Relaxed crystal structures

MgSc2SiO6 (P21/c), relaxed in r2SCAN:
{"group": "P2_1/n", "cell": {"a": 4.939, "b": 5.253, "c": 7.259, "beta": 89.78}, "sites": [["Sc", "4e", 0.9768, 0.0693, 0.247], ["Mg", "2c", 0, 0.5, 0], ["Si", "2b", 0.5, 0, 0], ["O", "4e", 0.1256, 0.4486, 0.2694], ["O", "4e", 0.6715, 0.2878, 0.0708], ["O", "4e", 0.7092, 0.3217, 0.4425]]}

MgSc2SiO6 (R3), relaxed in r2SCAN:
{"group": "R3", "cell": {"a": 5.091, "c": 13.314}, "sites": [["Sc", "3a", 0, 0, 0.288], ["Sc", "3a", 0, 0, 0.7845], ["Si", "3a", 0, 0, -0.0038], ["Mg", "3a", 0, 0, 0.5055], ["O", "9b", 0.0458, 0.3197, 0.0655], ["O", "9b", 0.6243, 0.9319, 0.5757]]}
